Relaxed crystal structures

BaCu2 (P6/mmm), relaxed in PBE:
{"group": "P6/mmm", "cell": {"a": 4.412, "c": 4.473}, "sites": [["Ba", "1a", 0, 0, 0], ["Cu", "2d", "1/3", "2/3", 0.5]]}

SrCu2 (Imma), relaxed in r2SCAN:
{"group": "Imma", "cell": {"a": 4.429, "b": 7.415, "c": 7.549}, "sites": [["Sr", "4e", 0, 0.25, 0.5475], ["Cu", "8h", 0, 0.0644, 0.1653]]}

SrCu2 (I41/amd), relaxed in r2SCAN:
{"group": "I4_1/amd", "origin": 1, "cell": {"a": 4.249, "c": 14.619}, "sites": [["Sr", "4a", 0, 0, 0], ["Cu", "8e", 0, 0, 0.4167]]}

BaCu2 (P-3m1), relaxed in r2SCAN:
{"group": "P-3m1", "cell": {"a": 4.198, "c": 10.585}, "sites": [["Ba", "2d", "1/3", "2/3", 0.7077], ["Cu", "2d", "1/3", "2/3", 0.0303], ["Cu", "2c", 0, 0, 0.1069]]}

Ba2Cu3Ag (Pmm2), relaxed in r2SCAN:
{"group": "Pmm2", "cell": {"a": 4.473, "b": 4.475, "c": 7.77}, "sites": [["Ba", "1a", 0, 0, 0], ["Ba", "1c", 0.5, 0, 0.5104], ["Ag", "1b", 0, 0.5, 0.3396], ["Cu", "1b", 0, 0.5, 0.6856], ["Cu", "1d", 0.5, 0.5, 0.8354], ["Cu", "1d", 0.5, 0.5, 0.1545]]}

Ba2Cu3Ag (P-3m1), relaxed in r2SCAN:
{"group": "P-3m1", "cell": {"a": 4.303, "c": 9.951}, "sites": [["Ba", "2d", "1/3", "2/3", 0.2699], ["Cu", "2d", "1/3", "2/3", 0.965], ["Cu", "1a", 0, 0, 0], ["Ag", "1b", 0, 0, 0.5]]}

BaCu2 (Cmcm), relaxed in r2SCAN:
{"group": "Cmcm", "cell": {"a": 4.242, "b": 18.243, "c": 4.776}, "sites": [["Ba", "4c", 0, 0.643, 0.25], ["Cu", "4c", 0, 0.4809, 0.25], ["Cu", "4a", 0, 0, 0]]}

LuCu4Ag (F-43m), relaxed in r2SCAN:
{"group": "F-43m", "cell": {"a": 7.017}, "sites": [["Lu", "4a", 0, 0, 0], ["Ag", "4c", 0.25, 0.25, 0.25], ["Cu", "16e", 0.6243, 0.6243, 0.6243]]}

BaSrCu4 (P6/mmm), relaxed in r2SCAN:
{"group": "P6/mmm", "cell": {"a": 4.303, "c": 8.677}, "sites": [["Sr", "1a", 0, 0, 0], ["Ba", "1b", 0, 0, 0.5], ["Cu", "4h", "1/3", "2/3", 0.2363]]}

BaCu2 (I41/amd), relaxed in r2SCAN:
{"group": "I4_1/amd", "origin": 1, "cell": {"a": 4.429, "c": 14.941}, "sites": [["Ba", "4a", 0, 0, 0], ["Cu", "8e", 0, 0, 0.4168]]}
